Relaxed surfaces of Ti5SiSb2 (I4/mcm)

Miller indices refer to the conventional cell with roughly a = 10.4 Å, c = 5.2 Å. A slab's termination, or an adsorbate's site, needn't be the most stable one. Unless it was free, the lattice is the bulk crystal's, which may come from another functional.

A (100) slab (8 Sb, 4 Si and 20 Ti atoms), relaxed in r2SCAN:
32
Lattice="5.0996 0 0 0 10.4083 0 0 0 24.2508" pbc="T T F"
Ti 0 0.645 7.651
Sb 0 3.345 7.71
Sb 2.55 7.064 7.71
Ti 2.55 9.764 7.651
Ti 2.55 2.042 8.69
Ti 0 8.366 8.69
Ti 1.275 5.204 9.349
Ti 3.825 5.204 9.349
Si 1.275 0 9.735
Si 3.825 0 9.735
Ti 0 2.182 10.371
Ti 2.55 8.226 10.371
Sb 2.55 3.513 11.104
Sb 0 6.895 11.104
Ti 2.55 0.802 11.862
Ti 0 9.606 11.862
Ti 0 4.402 12.389
Ti 2.55 6.006 12.389
Sb 0 1.691 13.146
Sb 2.55 8.717 13.146
Ti 2.55 3.022 13.88
Ti 0 7.386 13.88
Si 1.275 5.204 14.516
Si 3.825 5.204 14.516
Ti 1.275 0 14.902
Ti 3.825 0 14.902
Ti 0 3.162 15.561
Ti 2.55 7.246 15.561
Sb 2.55 1.859 16.541
Sb 0 8.549 16.541
Ti 2.55 4.559 16.6
Ti 0 5.849 16.6

A (110) slab (8 Sb, 4 Si and 20 Ti atoms), relaxed in r2SCAN with the first 13 atoms held:
32
Lattice="5.0996 0 0 2.5498 7.3598 0 0 0 27.814" pbc="T T F"
Si 1.275 0 11.03
Si 3.825 0 11.03
Ti 2.55 2.074 12.029
Ti 2.55 5.285 12.029
Sb 5.1 3.68 12.298
Ti 5.1 0.999 13.104
Ti 5.1 6.361 13.104
Sb 2.55 1.268 14.71
Ti 1.275 3.68 14.71
Ti 3.825 3.68 14.71
Sb 2.55 6.092 14.71
Ti 5.1 0.999 16.315
Ti 5.1 6.361 16.315
Sb 5.1 1.256 7.289
Sb 5.1 6.104 7.289
Ti 3.878 3.68 7.532
Ti 6.321 3.68 7.532
Ti 2.55 0.996 8.901
Ti 2.55 6.364 8.901
Sb 2.55 3.68 9.835
Ti 5.1 2.088 10.017
Ti 5.1 5.272 10.017
Sb 5.1 3.68 17.149
Ti 2.55 2.13 17.477
Ti 2.55 5.23 17.477
Si 1.275 0 18.312
Si 3.825 0 18.312
Ti 5.1 1.969 19.374
Ti 5.1 5.391 19.374
Sb 2.55 3.68 20.062
Ti 2.55 0.766 20.347
Ti 2.55 6.594 20.347

A (101) slab (12 Sb, 6 Si and 30 Ti atoms), relaxed in r2SCAN:
48
Lattice="7.789 0 0 0.8347 7.7441 0 0 0 27.7695" pbc="T T F"
Ti 1.425 4.31 7.647
Sb 5.984 0.576 7.748
Ti 6.632 5.567 8.042
Si 2.042 1.912 8.164
Ti 4.444 2.913 8.212
Sb 3.755 5.627 8.258
Ti 1.536 7.335 8.512
Ti 7.432 2.684 9.018
Ti 3.606 0.342 9.529
Sb 8.238 5.111 10.168
Ti 2.64 3.407 10.295
Ti 5.533 4.978 10.322
Si 1.268 1.166 10.467
Ti 6.673 0.019 10.631
Sb 5.131 2.305 10.911
Ti 2.638 6.445 11.2
Ti 7.679 2.81 11.989
Sb 5.164 6.92 12.261
Ti 2.794 1.491 12.611
Si 0.423 0.368 12.736
Ti 4.74 4.272 12.723
Ti 7.675 5.879 12.948
Sb 2.053 4.132 13.139
Ti 5.809 1.143 13.566
Ti 2.814 6.601 14.203
Sb 6.571 3.612 14.63
Ti 0.949 1.865 14.821
Ti 3.884 3.472 15.046
Si 8.201 7.377 15.033
Ti 5.829 6.253 15.159
Sb 3.46 0.824 15.508
Ti 0.944 4.934 15.781
Ti 5.986 1.299 16.569
Sb 3.493 5.439 16.859
Ti 1.95 7.725 17.139
Si 7.355 6.578 17.303
Ti 3.091 2.766 17.448
Ti 5.984 4.337 17.475
Sb 0.385 2.633 17.601
Ti 5.018 7.403 18.24
Ti 1.191 5.06 18.751
Ti 7.088 0.409 19.258
Sb 4.869 2.118 19.511
Ti 4.18 4.831 19.557
Si 6.582 5.832 19.605
Ti 1.991 2.177 19.727
Sb 2.64 7.168 20.022
Ti 7.199 3.434 20.122

A (001) slab (20 Sb, 10 Si and 50 Ti atoms), relaxed in r2SCAN with the first 32 atoms held:
80
Lattice="10.4083 0 0 0 10.4083 0 0 0 26.1742" pbc="T T F"
Ti 2.173 0.76 11.175
Sb 6.91 1.705 11.175
Ti 9.648 2.173 11.175
Ti 4.444 3.031 11.175
Sb 1.705 3.499 11.175
Ti 7.377 4.444 11.175
Ti 3.031 5.964 11.175
Sb 8.703 6.91 11.175
Ti 5.964 7.377 11.175
Ti 0.76 8.235 11.175
Sb 3.499 8.703 11.175
Ti 8.235 9.648 11.175
Si 0 0 12.45
Ti 5.204 0 12.45
Ti 0 5.204 12.45
Si 5.204 5.204 12.45
Ti 8.235 0.76 13.725
Sb 3.499 1.705 13.725
Ti 0.76 2.173 13.725
Ti 5.964 3.031 13.725
Sb 8.703 3.499 13.725
Ti 3.031 4.444 13.725
Ti 7.377 5.964 13.725
Sb 1.705 6.91 13.725
Ti 4.444 7.377 13.725
Ti 9.648 8.235 13.725
Sb 6.91 8.703 13.725
Ti 2.173 9.648 13.725
Si 0 0 14.999
Ti 5.204 0 14.999
Ti 0 5.204 14.999
Si 5.204 5.204 14.999
Ti 5.204 0 7.385
Ti 0 5.204 7.385
Si 0 0 7.54
Si 5.204 5.204 7.54
Sb 3.423 1.781 8.532
Sb 8.628 3.423 8.532
Sb 1.781 6.985 8.532
Sb 6.985 8.628 8.532
Ti 8.208 0.695 8.711
Ti 0.695 2.2 8.711
Ti 5.899 3.004 8.711
Ti 3.004 4.51 8.711
Ti 7.404 5.899 8.711
Ti 4.51 7.404 8.711
Ti 9.714 8.208 8.711
Ti 2.2 9.714 8.711
Ti 5.204 0 9.772
Ti 0 5.204 9.772
Si 0 0 9.943
Si 5.204 5.204 9.943
Sb 6.87 1.666 16.229
Sb 1.666 3.538 16.229
Sb 8.742 6.87 16.229
Sb 3.538 8.742 16.229
Ti 2.162 0.79 16.292
Ti 9.619 2.162 16.292
Ti 4.414 3.042 16.292
Ti 7.366 4.414 16.292
Ti 3.042 5.994 16.292
Ti 5.994 7.366 16.292
Ti 0.79 8.246 16.292
Ti 8.246 9.619 16.292
Si 0 0 17.607
Si 5.204 5.204 17.607
Ti 5.204 0 17.719
Ti 0 5.204 17.719
Ti 8.176 0.757 18.562
Ti 0.757 2.232 18.562
Ti 5.962 2.972 18.562
Ti 2.972 4.447 18.562
Ti 7.436 5.962 18.562
Ti 4.447 7.436 18.562
Ti 9.651 8.176 18.562
Ti 2.232 9.651 18.562
Sb 3.499 1.705 19.068
Sb 8.703 3.499 19.068
Sb 1.705 6.91 19.068
Sb 6.91 8.703 19.068
